Relaxed structures from a DFT study of these cases:
- tricarbonyl(trimethylenemethane)ruthenium adsorbed on a full inhibitor layer of hexanethiol (bound by HexSH → C6H13S* + ½ H2; 5.7 per nm²) on bare Ru(0001)
- the reaction Ru(tmm)(CO)3 → Ru(tmm)(CO)2* + CO* (Ru(tmm)(CO)3 = tricarbonyl(trimethylenemethane)ruthenium) at a full inhibitor layer of hexanethiol (bound by HexSH → C6H13S* + ½ H2; 5.7 per nm²) on bare Ru(0001)
- the reaction [C6H13S]* + Ru(tmm)(CO)3 → [C6H13S]Ru(tmm)(CO)2* + CO (Ru(tmm)(CO)3 = tricarbonyl(trimethylenemethane)ruthenium) at a full inhibitor layer of hexanethiol (bound by HexSH → C6H13S* + ½ H2; 5.7 per nm²) on bare Ru(0001)
- the reaction Ru(tmm)(CO)3 → C7H5O3Ru* + H* (by C-H scission; Ru(tmm)(CO)3 = tricarbonyl(trimethylenemethane)ruthenium) at a full inhibitor layer of hexanethiol (bound by HexSH → C6H13S* + ½ H2; 5.7 per nm²) on bare Ru(0001)
- tricarbonyl(trimethylenemethane)ruthenium adsorbed on a full inhibitor layer of hexanethiol (bound by HexSH → C6H13S* + ½ H2; 5.7 per nm²), less one molecule per cell, on bare Ru(0001)
- the reaction Ru(tmm)(CO)3 → Ru(tmm)(CO)2* + CO* (Ru(tmm)(CO)3 = tricarbonyl(trimethylenemethane)ruthenium) at a full inhibitor layer of hexanethiol (bound by HexSH → C6H13S* + ½ H2; 5.7 per nm²), less one molecule per cell, on bare Ru(0001)
- the reaction Ru(tmm)(CO)3 → C7H5O3Ru* + H* (by C-H scission; Ru(tmm)(CO)3 = tricarbonyl(trimethylenemethane)ruthenium) at a full inhibitor layer of hexanethiol (bound by HexSH → C6H13S* + ½ H2; 5.7 per nm²), less one molecule per cell, on bare Ru(0001)
- the reaction [C6H13S]* + Ru(tmm)(CO)3 → [C6H13S]Ru(tmm)(CO)2* + CO (Ru(tmm)(CO)3 = tricarbonyl(trimethylenemethane)ruthenium) at a full inhibitor layer of hexanethiol (bound by HexSH → C6H13S* + ½ H2; 5.7 per nm²), less one molecule per cell, on bare Ru(0001)

They can include metastable forms and reference structures, such as a clean host or a free molecule. Learned potentials proposed many of the starting structures, and made any amorphous part.

A slab (C61H123O3Ru101S9), relaxed in r2SCAN+rVV10 with the first 50 atoms held:
297
Lattice="13.485 0 0 -6.7425 11.6784 0 0 0 35" pbc="T T F"
Ru 0 1.557 6
Ru 2.697 1.557 6
Ru 5.394 1.557 6
Ru 8.091 1.557 6
Ru 10.788 1.557 6
Ru -1.349 3.893 6
Ru 1.348 3.893 6
Ru 4.045 3.893 6
Ru 6.742 3.893 6
Ru 9.439 3.893 6
Ru -2.697 6.229 6
Ru 0 6.229 6
Ru 2.697 6.229 6
Ru 5.394 6.229 6
Ru 8.091 6.229 6
Ru -4.046 8.564 6
Ru -1.349 8.564 6
Ru 1.348 8.564 6
Ru 4.045 8.564 6
Ru 6.742 8.564 6
Ru -5.394 10.9 6
Ru -2.697 10.9 6
Ru 0 10.9 6
Ru 2.697 10.9 6
Ru 5.394 10.9 6
Ru 1.348 0.779 8.126
Ru 4.045 0.779 8.126
Ru 6.742 0.779 8.126
Ru 9.439 0.779 8.126
Ru 12.136 0.779 8.126
Ru 0 3.114 8.126
Ru 2.697 3.114 8.126
Ru 5.394 3.114 8.126
Ru 8.091 3.114 8.126
Ru 10.788 3.114 8.126
Ru -1.349 5.45 8.126
Ru 1.348 5.45 8.126
Ru 4.045 5.45 8.126
Ru 6.742 5.45 8.126
Ru 9.439 5.45 8.126
Ru -2.697 7.786 8.126
Ru 0 7.786 8.126
Ru 2.697 7.786 8.126
Ru 5.394 7.786 8.126
Ru 8.091 7.786 8.126
Ru -4.046 10.121 8.126
Ru -1.349 10.121 8.126
Ru 1.348 10.121 8.126
Ru 4.045 10.121 8.126
Ru 6.742 10.121 8.126
Ru -0.001 1.557 10.232
Ru 2.692 1.56 10.234
Ru 8.091 1.558 10.229
Ru 4.041 3.892 10.239
Ru 9.43 3.904 10.25
Ru -2.715 6.233 10.239
Ru 5.39 6.239 10.235
Ru -4.051 8.566 10.245
Ru -1.344 8.566 10.241
Ru 1.348 8.555 10.234
Ru 4.035 8.56 10.246
Ru 6.734 8.564 10.248
Ru -5.392 10.906 10.233
Ru -2.699 10.899 10.245
Ru 0.012 10.904 10.248
Ru 2.693 10.906 10.239
Ru 5.4 10.895 10.25
Ru 5.401 1.553 10.25
Ru 10.786 1.562 10.256
Ru -1.366 3.895 10.281
Ru 1.347 3.888 10.254
Ru 6.75 3.896 10.26
Ru -0.001 6.218 10.252
Ru 2.69 6.229 10.258
Ru 8.124 6.214 10.285
Ru 9.459 0.739 12.305
Ru 1.351 0.769 12.29
Ru 4.088 0.759 12.3
Ru 6.748 0.781 12.324
Ru 12.115 0.812 12.314
Ru -0.004 3.104 12.33
Ru 2.719 3.098 12.325
Ru 5.424 3.112 12.316
Ru 8.083 3.092 12.307
Ru 10.802 3.105 12.325
Ru 1.307 5.41 12.338
Ru 4.045 5.435 12.295
Ru -1.341 5.452 12.307
Ru 6.715 5.466 12.309
Ru -2.696 7.804 12.272
Ru 0.004 7.779 12.307
Ru 2.728 7.757 12.33
Ru 5.409 7.765 12.299
Ru 8.053 7.802 12.317
Ru -4.038 10.12 12.32
Ru -1.373 10.11 12.305
Ru 1.355 10.095 12.302
Ru 4.046 10.116 12.306
Ru 6.748 10.129 12.311
Ru 9.441 5.458 12.579
S 1.326 8.574 14.03
S 10.811 0.002 14.09
S 5.422 0.071 14.102
S 4.077 3.957 14.066
S 6.702 7.134 14.15
S -5.416 10.957 14.063
S 9.157 3.77 14.18
S -2.701 6.602 14.169
S 0.719 4.094 14.292
H -1.516 4.314 15.273
H 7.156 4.256 15.419
H -2.843 8.635 15.423
H 1.723 1.134 15.525
H 2.815 5.327 15.525
H -4.348 7.712 15.535
H 4.837 7.926 15.463
H 6.183 9.076 15.463
H 9.051 0.475 15.639
H 5.502 1.874 15.633
C -0.5 4.485 15.631
C -3.26 7.643 15.62
C 5.918 8.023 15.596
C 1.154 0.209 15.654
H 0.093 0.475 15.688
C 10.139 0.555 15.716
C 5.082 0.871 15.734
C 8.212 4.35 15.683
C 3.799 4.867 15.654
H 4.557 5.652 15.661
H 3.995 0.959 15.81
H 10.396 1.617 15.77
H 8.446 5.412 15.78
H -0.387 5.552 15.834
C 0.993 9.081 15.767
H -0.081 9.285 15.783
H 1.523 10.029 15.893
H -0.512 2.614 16.695
H 0.895 7.127 16.674
H 8.253 2.538 16.844
H 3.208 3.126 16.761
H 2.476 7.889 16.774
C 1.398 8.087 16.836
H 3.667 10.396 16.809
H -4.083 10.851 16.785
H 0.005 11.672 16.772
C 5.667 0.113 16.908
C -0.177 3.646 16.86
C 8.58 3.58 16.933
C 3.869 3.993 16.885
H 6.181 6.373 16.945
H -1.696 6.953 16.91
C -2.785 7.068 16.937
C 6.396 7.448 16.913
H -5.68 10.134 16.895
H -1.499 10.779 16.937
C -5.15 11.094 16.866
C 3.952 11.453 16.891
H 5.048 11.477 16.866
H 0.912 3.592 16.991
H 4.884 3.596 16.998
H 9.673 3.552 17.034
H 7.487 7.535 16.977
H -3.19 6.057 17.069
H -1.886 4.27 18.032
H -2.693 8.917 18.045
H 1.849 1.155 18.113
C -0.796 4.208 18.135
H 6.887 4.215 18.119
C 3.48 4.763 18.142
H 2.431 5.078 18.067
C -3.159 7.927 18.142
H 4.671 8.06 18.056
C 5.765 8.122 18.127
H 6.004 9.193 18.124
C 1.322 0.192 18.15
H 0.254 0.444 18.197
H 9.097 0.359 18.214
C 10.196 0.36 18.208
C 5.386 0.822 18.229
H 5.871 1.806 18.223
C 7.983 4.21 18.189
H 8.283 5.266 18.24
H 4.067 5.69 18.197
H -4.241 8.108 18.154
C 1.041 8.656 18.208
H -0.043 8.834 18.249
H 4.31 1.017 18.316
H 10.491 1.417 18.263
H -0.452 5.244 18.264
H 1.506 9.647 18.308
H -0.867 2.401 19.313
H 0.954 6.824 19.345
H 2.529 7.591 19.346
C 5.853 0.038 19.448
H 8.077 2.461 19.45
H 3.13 3.017 19.356
H 0.642 3.282 19.443
C -0.447 3.413 19.387
C 3.689 3.961 19.418
H 5.959 6.429 19.444
C 6.228 7.494 19.436
C 1.453 7.801 19.396
H -5.528 10.14 19.424
H 3.649 10.261 19.414
H -3.952 10.907 19.402
C -5.029 11.119 19.414
C 3.963 11.313 19.445
H 5.062 11.297 19.433
H 0.189 11.526 19.374
C 8.411 3.507 19.471
H 9.509 3.468 19.509
H 4.746 3.674 19.496
H -3.192 6.289 19.535
H -1.652 7.119 19.453
C -2.738 7.287 19.459
H 7.326 7.521 19.482
H -1.366 10.727 19.45
H -2.026 4.207 20.615
H 2.208 4.957 20.61
H 4.563 8.162 20.617
H -2.643 9.093 20.621
C 1.352 0.201 20.683
H 9.125 0.3 20.736
C 10.222 0.28 20.737
H 0.282 0.442 20.661
H 1.871 1.167 20.687
H 10.536 1.331 20.749
C -0.938 4.077 20.668
H 6.794 4.213 20.701
C 7.891 4.185 20.732
C 3.275 4.713 20.674
H -0.523 5.092 20.724
H 8.214 5.233 20.736
H 3.8 5.677 20.701
C -3.115 8.104 20.686
C 5.658 8.171 20.674
H -4.196 8.291 20.679
C 1.124 8.477 20.723
H 5.946 9.229 20.671
H 1.616 9.457 20.749
C 5.554 0.748 20.763
H 4.478 0.952 20.827
H 6.044 1.729 20.76
H 0.048 8.686 20.761
H -1.004 2.3 21.914
H 3.033 2.976 21.949
C -0.57 3.304 21.927
H 2.61 7.465 21.94
C 1.535 7.666 21.944
H 0.325 11.396 21.933
H 8.022 2.456 22.039
H 0.514 3.191 22.012
C 8.354 3.498 22.009
C 3.553 3.937 21.951
H 5.793 6.47 22.013
H 1.024 6.699 21.966
H -1.638 7.277 22.048
C -2.72 7.431 21.993
C 6.113 7.515 21.97
H -5.587 10.149 21.975
H 3.646 10.216 22.022
H -1.275 10.674 22.038
H -3.996 10.908 22.036
C -5.069 11.112 21.956
H 5.074 11.248 22.028
C 3.98 11.256 21.992
C -0.743 11.628 21.979
H 9.446 3.493 22.076
H 4.621 3.723 22.06
H -3.198 6.451 22.088
H 7.203 7.527 22.055
H -0.925 3.81 22.827
H 3.231 4.485 22.839
H 5.709 8.027 22.846
H -5.371 11.669 22.846
H 10.363 0.072 22.897
H 5.817 0.494 22.908
H 7.967 3.999 22.899
H -3.015 8.029 22.858
H 1.293 8.191 22.869
O 3.516 1.412 24.233
O -0.648 9.211 24.431
O 8.199 8.917 24.546
C 3.593 0.421 24.8
C -1.556 9.704 24.922
C -4.425 9.524 24.993
Ru -3.024 10.506 25.849
C -1.823 11.384 27.525
H 2.422 0.641 27.632
H 4.884 0.787 27.568
H -0.845 10.935 27.645
C -4.231 11.242 27.587
C -2.9 9.232 27.688
H -1.947 8.733 27.813
H -5.141 10.68 27.757
H -3.78 8.625 27.86
C -2.977 10.64 27.923

A slab (C61H123O3Ru101S9), relaxed in r2SCAN+rVV10 with the first 50 atoms held:
297
Lattice="13.485 0 0 -6.7425 11.6784 0 0 0 35" pbc="T T F"
Ru 0 1.557 6
Ru 2.697 1.557 6
Ru 5.394 1.557 6
Ru 8.091 1.557 6
Ru 10.788 1.557 6
Ru -1.349 3.893 6
Ru 1.348 3.893 6
Ru 4.045 3.893 6
Ru 6.742 3.893 6
Ru 9.439 3.893 6
Ru -2.697 6.229 6
Ru 0 6.229 6
Ru 2.697 6.229 6
Ru 5.394 6.229 6
Ru 8.091 6.229 6
Ru -4.046 8.564 6
Ru -1.349 8.564 6
Ru 1.348 8.564 6
Ru 4.045 8.564 6
Ru 6.742 8.564 6
Ru -5.394 10.9 6
Ru -2.697 10.9 6
Ru 0 10.9 6
Ru 2.697 10.9 6
Ru 5.394 10.9 6
Ru 1.348 0.779 8.126
Ru 4.045 0.779 8.126
Ru 6.742 0.779 8.126
Ru 9.439 0.779 8.126
Ru 12.136 0.779 8.126
Ru 0 3.114 8.126
Ru 2.697 3.114 8.126
Ru 5.394 3.114 8.126
Ru 8.091 3.114 8.126
Ru 10.788 3.114 8.126
Ru -1.349 5.45 8.126
Ru 1.348 5.45 8.126
Ru 4.045 5.45 8.126
Ru 6.742 5.45 8.126
Ru 9.439 5.45 8.126
Ru -2.697 7.786 8.126
Ru 0 7.786 8.126
Ru 2.697 7.786 8.126
Ru 5.394 7.786 8.126
Ru 8.091 7.786 8.126
Ru -4.046 10.121 8.126
Ru -1.349 10.121 8.126
Ru 1.348 10.121 8.126
Ru 4.045 10.121 8.126
Ru 6.742 10.121 8.126
Ru 0.001 1.559 10.239
Ru 2.692 1.562 10.232
Ru 5.399 1.554 10.243
Ru 8.09 1.557 10.231
Ru 4.043 3.894 10.236
Ru 6.75 3.899 10.25
Ru 9.433 3.906 10.238
Ru 0 6.221 10.25
Ru 5.389 6.236 10.237
Ru -1.343 8.563 10.235
Ru 1.348 8.557 10.232
Ru 4.035 8.56 10.24
Ru 6.732 8.564 10.247
Ru -5.395 10.906 10.237
Ru -2.699 10.897 10.246
Ru 0.011 10.9 10.249
Ru 2.694 10.905 10.241
Ru 5.4 10.896 10.249
Ru 10.786 1.564 10.253
Ru -1.363 3.896 10.283
Ru 1.348 3.889 10.256
Ru -2.717 6.234 10.253
Ru 2.693 6.23 10.255
Ru 8.126 6.216 10.287
Ru -4.049 8.568 10.255
Ru 9.467 0.741 12.299
Ru 1.353 0.769 12.296
Ru 4.089 0.753 12.292
Ru 6.762 0.803 12.319
Ru 12.116 0.823 12.309
Ru 0.003 3.113 12.341
Ru 2.716 3.09 12.32
Ru 5.43 3.111 12.309
Ru 8.099 3.104 12.288
Ru 10.804 3.111 12.328
Ru 1.312 5.422 12.332
Ru 4.045 5.434 12.305
Ru -1.334 5.456 12.3
Ru 6.717 5.467 12.313
Ru -2.694 7.819 12.292
Ru 0.006 7.782 12.307
Ru 2.728 7.76 12.325
Ru 5.405 7.763 12.293
Ru 8.048 7.812 12.318
Ru -4.05 10.127 12.325
Ru -1.375 10.128 12.308
Ru 1.355 10.102 12.307
Ru 4.044 10.121 12.306
Ru 6.747 10.134 12.314
Ru 9.45 5.481 12.598
S 4.104 3.91 14.043
S 1.323 8.571 14.027
S 9.231 3.736 14.135
S 6.691 7.098 14.143
S -5.495 10.987 14.103
S -1.355 11.648 14.089
S 4.061 11.635 14.104
S -2.803 6.678 14.228
S 0.72 4.172 14.292
H -1.499 4.36 15.3
H -4.212 8.332 15.288
H 8.81 0.178 15.431
H 5.775 8.968 15.351
H -0.144 0.679 15.462
H 7.401 4.53 15.458
H 4.729 7.544 15.467
C 0.867 0.297 15.631
C 9.863 0.394 15.636
H 1.556 1.146 15.607
H 7.639 2.78 15.618
C 8.144 3.75 15.649
C -0.495 4.665 15.601
C 5.76 7.895 15.559
C 4.513 0.115 15.71
H 3.955 1.053 15.675
H 9.983 1.477 15.725
C 4.028 4.66 15.724
H 3.128 5.283 15.702
H -0.477 5.757 15.658
C -3.74 7.416 15.653
H -2.938 10.961 15.702
H 4.907 5.307 15.772
H -0.213 8.858 15.789
C 0.881 8.88 15.787
H 8.958 6.695 15.879
H 1.207 9.903 15.991
H 1.147 6.891 16.584
H 2.561 7.928 16.735
H -2.191 8.517 16.668
H -0.226 2.935 16.842
H 3.144 2.998 16.76
C 1.466 7.917 16.801
H 3.473 10.266 16.751
H -0.643 10.855 16.812
C 5.456 0.058 16.893
H 6.122 0.93 16.875
H 4.907 3.053 16.854
C 4.002 3.673 16.873
C -0.079 4.019 16.912
C 8.896 3.951 16.946
H 6.546 6.451 16.943
C 6.391 7.538 16.889
C -2.834 7.647 16.852
H 7.385 7.988 16.945
H 7.011 10.344 16.894
C -5.754 11.171 16.906
C 3.65 11.344 16.855
H 4.738 11.472 16.91
H 9.749 3.263 16.992
H 9.321 4.96 16.986
H -2.165 6.788 16.973
H -4.759 10.713 16.959
H 0.998 4.17 17.07
H -1.915 4.526 17.939
H 4.568 7.538 18.041
H 8.665 0.063 18.09
C 9.756 0.188 18.139
C 0.765 0.355 18.145
H -0.253 0.765 18.127
H 1.436 1.224 18.109
H 7.616 2.686 18.123
H 7.11 4.366 18.085
C -0.833 4.577 18.114
C -3.624 7.838 18.146
C 5.571 7.98 18.096
H -4.244 8.742 18.079
H 5.426 9.067 18.071
C 4.699 0.003 18.215
H 9.931 1.27 18.208
C 7.994 3.716 18.153
C 3.905 4.423 18.198
H 2.991 5.03 18.198
H -0.595 5.643 18.216
H -0.084 8.333 18.228
C 1.013 8.342 18.197
H -2.67 10.779 18.229
H 4.01 0.853 18.284
H 4.737 5.137 18.267
H 9.157 7.003 18.251
H 1.306 9.389 18.351
H 1.216 6.471 19.26
H 2.645 7.488 19.319
H 6.264 0.885 19.398
H -0.873 2.826 19.365
H 3.11 2.792 19.364
C 3.919 3.534 19.433
C -0.499 3.856 19.414
H 6.382 6.49 19.422
H -2.103 7.027 19.43
C 1.549 7.513 19.357
C 6.239 7.58 19.407
C -2.761 7.904 19.401
H 7.246 8.011 19.442
H -2.1 8.779 19.359
H 3.347 10.122 19.364
H -0.442 10.81 19.36
C 3.55 11.2 19.398
C -5.754 11.277 19.446
H 4.645 11.299 19.42
C -1.12 11.672 19.425
H 4.857 2.963 19.465
H 9.605 3.336 19.525
H 0.593 3.771 19.515
C 8.701 3.959 19.478
H 9.051 4.999 19.518
H 7.085 10.389 19.471
H -4.723 10.903 19.473
H -2.143 4.685 20.529
H 1.342 1.353 20.635
H 7.492 2.628 20.649
H 6.92 4.285 20.634
C -1.063 4.545 20.65
H 4.451 7.603 20.595
C 5.469 8.005 20.648
H 8.617 0.008 20.652
C 9.708 0.113 20.675
C 0.729 0.445 20.685
H -0.313 0.787 20.676
H 9.906 1.193 20.688
C 7.828 3.671 20.691
C 3.76 4.336 20.718
H 2.8 4.864 20.688
H 4.529 5.118 20.747
H -0.636 5.553 20.717
H 9.21 7.095 20.69
C -3.588 7.95 20.682
H -0.004 8.115 20.71
C 1.092 8.078 20.698
H -4.224 8.843 20.67
H 5.361 9.095 20.653
H 4.193 0.803 20.81
H 1.428 9.12 20.772
H -2.498 10.732 20.777
C -1.865 11.627 20.752
H -1.256 2.794 21.915
C -0.786 3.781 21.937
H 1.238 6.26 21.88
C 1.586 7.296 21.908
H 2.679 7.273 21.947
C 6.135 7.548 21.939
H -0.261 10.763 21.927
C 3.525 11.157 21.94
H 6.444 0.847 21.952
H 3.072 2.714 21.988
H 4.813 2.984 22.048
C 3.845 3.488 21.979
C 8.546 3.931 22.008
H 6.251 6.46 21.962
H -2.13 7.03 21.999
C -2.746 7.933 21.951
H 7.134 7.982 22.038
H -2.076 8.795 21.999
H 3.325 10.082 21.968
H -4.676 11.075 22.027
H 4.61 11.286 21.997
C -5.725 11.377 21.98
C -0.928 11.63 21.951
H 9.436 3.301 22.097
H 0.289 3.627 22.078
H 8.871 4.972 22.078
H 7.149 10.472 22.053
H -1.167 4.312 22.812
H 1.228 7.74 22.839
H 5.553 7.839 22.817
H -3.373 7.953 22.845
H 3.094 11.599 22.84
H 0.807 0.314 22.858
H 7.904 3.729 22.868
H 3.719 4.094 22.879
H -1.476 11.604 22.894
O 8.088 6.369 24.436
O -3.384 10.576 24.406
O 5.443 10.198 24.498
C 8.018 7.392 24.942
C -4.225 9.995 24.922
C 6.383 9.764 24.983
Ru 7.909 9.051 25.891
C -4.276 8.45 27.613
C -5.644 10.437 27.65
H -4.161 7.379 27.722
C 6.805 8.258 27.672
H -3.372 9.037 27.705
H -4.771 11.07 27.743
H 6.866 7.183 27.782
H 5.824 8.696 27.81
H 6.883 10.923 27.787
C 7.96 9.048 27.969

A slab (C61H123O3Ru101S9), relaxed in r2SCAN+rVV10 with the first 50 atoms held:
297
Lattice="13.485 0 0 -6.7425 11.6784 0 0 0 35" pbc="T T F"
Ru 0 1.557 6
Ru 2.697 1.557 6
Ru 5.394 1.557 6
Ru 8.091 1.557 6
Ru 10.788 1.557 6
Ru -1.349 3.893 6
Ru 1.348 3.893 6
Ru 4.045 3.893 6
Ru 6.742 3.893 6
Ru 9.439 3.893 6
Ru -2.697 6.229 6
Ru 0 6.229 6
Ru 2.697 6.229 6
Ru 5.394 6.229 6
Ru 8.091 6.229 6
Ru -4.046 8.564 6
Ru -1.349 8.564 6
Ru 1.348 8.564 6
Ru 4.045 8.564 6
Ru 6.742 8.564 6
Ru -5.394 10.9 6
Ru -2.697 10.9 6
Ru 0 10.9 6
Ru 2.697 10.9 6
Ru 5.394 10.9 6
Ru 1.348 0.779 8.126
Ru 4.045 0.779 8.126
Ru 6.742 0.779 8.126
Ru 9.439 0.779 8.126
Ru 12.136 0.779 8.126
Ru 0 3.114 8.126
Ru 2.697 3.114 8.126
Ru 5.394 3.114 8.126
Ru 8.091 3.114 8.126
Ru 10.788 3.114 8.126
Ru -1.349 5.45 8.126
Ru 1.348 5.45 8.126
Ru 4.045 5.45 8.126
Ru 6.742 5.45 8.126
Ru 9.439 5.45 8.126
Ru -2.697 7.786 8.126
Ru 0 7.786 8.126
Ru 2.697 7.786 8.126
Ru 5.394 7.786 8.126
Ru 8.091 7.786 8.126
Ru -4.046 10.121 8.126
Ru -1.349 10.121 8.126
Ru 1.348 10.121 8.126
Ru 4.045 10.121 8.126
Ru 6.742 10.121 8.126
Ru 0.002 1.54 10.225
Ru 2.693 1.544 10.215
Ru 5.386 1.559 10.22
Ru 10.786 1.551 10.239
Ru -1.364 3.892 10.24
Ru 1.329 3.915 10.242
Ru 4.063 3.884 10.238
Ru 6.741 3.881 10.22
Ru 9.42 3.895 10.241
Ru 2.691 6.229 10.221
Ru 5.4 6.227 10.204
Ru 1.359 8.547 10.236
Ru -1.346 8.559 10.237
Ru 6.742 8.574 10.229
Ru -2.695 10.895 10.233
Ru 0.009 10.914 10.224
Ru 2.697 10.903 10.227
Ru 8.075 1.58 10.257
Ru -2.719 6.229 10.253
Ru 0.028 6.224 10.277
Ru 8.132 6.205 10.282
Ru -4.057 8.58 10.271
Ru 4.017 8.556 10.268
Ru -5.397 10.886 10.251
Ru 5.429 10.879 10.275
Ru 2.661 3.102 12.247
Ru 4.077 5.468 12.234
Ru 9.472 0.746 12.295
Ru 1.346 0.764 12.272
Ru 4.053 0.784 12.29
Ru 12.111 0.785 12.307
Ru -0.026 3.062 12.289
Ru 10.807 3.086 12.299
Ru -1.316 5.414 12.295
Ru 6.715 5.517 12.281
Ru -2.686 7.788 12.309
Ru -0.036 7.789 12.314
Ru 5.398 7.78 12.252
Ru 8.111 7.776 12.308
Ru -1.339 10.128 12.282
Ru 1.343 10.136 12.269
Ru 4.031 10.131 12.316
Ru 6.787 0.766 12.413
Ru -3.953 10.135 12.365
Ru 5.309 3.083 12.479
Ru 8.065 3.128 12.471
Ru 1.314 5.404 12.564
Ru 9.494 5.504 12.615
Ru 2.717 7.792 12.553
Ru 6.759 10.137 12.563
C 6.595 4.022 13.642
C 3.862 2.5 13.965
S 1.185 8.753 14.022
S 9.515 3.664 14.102
S -0.179 4.492 14.084
S 3.01 6.08 14.072
S 6.574 8.378 14.065
S 4.061 11.675 14.098
C 7.044 0.678 14.271
S -2.351 10.748 14.256
S -5.567 11.327 14.259
O 2.809 3.066 14.351
S -3.025 6.762 14.35
O 6.59 4.889 14.531
Ru 5.059 1.3 14.776
O 7.34 0.393 15.394
H 4.65 8.431 15.419
H -4.434 8.367 15.535
H 12.908 0.701 15.597
C 5.677 8.716 15.645
H -2.056 8.846 15.566
C 0.49 0.529 15.732
H 0.999 1.495 15.713
H 8.177 4.688 15.717
H 4.657 5.8 15.713
H 8.457 6.722 15.685
C -4.133 7.339 15.734
C 10.347 0.562 15.803
H 9.274 0.708 15.755
H 5.074 3.748 15.835
C 9.137 4.184 15.832
C -0.578 4.887 15.835
H -1.589 5.291 15.758
C 3.593 6.022 15.835
C 1.622 9.043 15.781
H 2.713 9.029 15.784
H 5.706 9.798 15.752
H 10.831 1.537 15.864
C -2.329 9.853 15.875
H 9.908 4.924 16.007
H 1.29 10.063 15.985
C 5.607 2.855 16.145
H 0.074 5.72 16.091
H 3.017 2.065 16.245
H 6.669 3.055 16.247
H 3.484 7.038 16.213
H -3.378 9.855 16.177
H 2.995 4.025 16.35
C 3.84 1.418 16.54
H -1.091 2.907 16.513
H 1.416 7.049 16.517
H 6.316 6.915 16.637
H -0.042 7.994 16.661
H 8.49 2.332 16.774
C 2.917 5.029 16.758
H 1.85 5.244 16.843
C 1.047 8.043 16.758
C 6.26 7.992 16.837
H 3.693 10.318 16.779
C -0.496 3.762 16.851
H -4.868 11.064 16.895
H -1.131 11.397 16.856
H 3.459 0.519 17.01
C 9.101 3.21 16.989
H 0.533 3.406 16.96
H 7.285 8.332 16.982
C -1.455 10.372 17.019
H 6.983 10.487 17
C -5.905 11.401 16.974
C 3.965 11.353 16.983
H -3.035 6.133 17.139
C -3.387 7.162 17.055
H -2.472 7.757 17.064
H -0.542 9.786 17.068
C 4.947 2.109 17.222
H 10.11 2.862 17.22
H 5.042 11.363 17.158
H 7.488 4.205 18.007
H 4.432 7.906 17.96
H 8.898 0.078 18.086
H -2.069 4.598 18.056
H 4.614 4.831 18.067
C 3.55 5.088 18.145
C 5.46 8.249 18.108
C 9.984 0.14 18.247
C 8.535 3.942 18.207
C -1.024 4.295 18.187
C 1.454 8.413 18.181
H 2.547 8.412 18.24
C 0.655 0.461 18.29
H -0.356 0.88 18.34
H 1.343 1.314 18.332
H 9.065 4.889 18.337
H 8.388 6.856 18.315
C -4.191 7.466 18.311
H -4.531 8.509 18.309
H 5.391 9.328 18.28
H 10.199 1.197 18.414
H -0.483 5.216 18.434
H 1.15 9.446 18.39
C -2.165 10.31 18.373
H -2.906 11.113 18.422
C 5.401 1.908 18.473
H 3.5 6.114 18.529
H -2.731 9.386 18.458
H 6.303 2.387 18.826
H 2.949 3.126 18.775
H 1.254 6.47 19.085
H 4.857 1.289 19.175
H 11.917 2.463 19.195
C 2.893 4.153 19.15
H 1.827 4.4 19.248
H 6.212 6.518 19.159
H -0.19 7.457 19.2
C 0.906 7.494 19.262
H 8.181 2.166 19.378
C -0.948 3.35 19.38
C 6.039 7.586 19.351
H 3.423 9.987 19.382
H 6.99 10.336 19.39
H -0.494 11.206 19.405
H 0.075 2.982 19.506
C 8.629 3.156 19.506
H -4.829 10.864 19.49
C 3.624 11.054 19.508
C -5.864 11.228 19.492
H -3.108 6.129 19.599
C -3.394 7.186 19.581
H -2.447 7.741 19.561
H 7.016 8.023 19.566
C -1.243 10.424 19.58
H 9.682 2.977 19.749
H -0.695 9.486 19.704
H 4.707 11.142 19.67
H 4.173 7.298 20.341
H 4.634 4.048 20.385
H 6.924 4.112 20.382
C 3.561 4.232 20.516
H -2.43 4.395 20.534
C 5.146 7.74 20.572
H 1.811 11.429 20.599
C 7.956 3.875 20.667
C -1.406 4.03 20.666
C 1.333 7.934 20.657
H 2.424 7.981 20.691
C 2.891 11.563 20.744
C 0.575 0.216 20.825
H 13.023 0.571 20.817
H 9.789 0.964 20.829
H 8.453 4.838 20.829
H -0.792 4.922 20.829
H -4.48 8.567 20.819
H 4.963 8.805 20.752
H 0.992 8.96 20.833
H -2.541 11.673 20.754
H 1.196 1.111 20.933
H 3.467 5.252 20.908
H 8.424 6.925 20.903
C -4.148 7.523 20.86
C -2.006 10.722 20.865
H -2.782 9.96 21.001
H 3.153 2.216 21.177
C 2.995 3.242 21.52
H 1.192 6.001 21.63
H 1.919 3.386 21.651
H 5.923 6.038 21.669
H 7.457 2.108 21.811
H 11.503 2.251 21.769
H -0.263 6.987 21.78
C 0.829 7.024 21.766
C 5.702 7.096 21.834
C -1.351 3.136 21.896
H 6.924 10.064 21.919
C 7.96 3.067 21.956
H 3.136 9.814 22.011
C 3.328 10.889 22.036
C -5.954 10.97 22.015
H -0.346 11.543 21.992
H -0.335 2.785 22.089
C -3.326 7.289 22.118
H -2.427 7.91 22.122
H -4.908 10.659 22.088
C -1.119 10.776 22.099
H -3.006 6.245 22.189
H 6.626 7.582 22.155
H 4.4 11.029 22.207
H 8.981 2.857 22.287
H -0.611 9.822 22.264
H 3.467 3.342 22.5
H 4.989 7.163 22.659
H 1.162 7.366 22.748
H 7.45 3.595 22.764
H -1.697 3.665 22.786
H 2.798 11.302 22.898
H -3.895 7.526 23.02
H -1.692 11.006 23
H -6.224 11.453 22.957
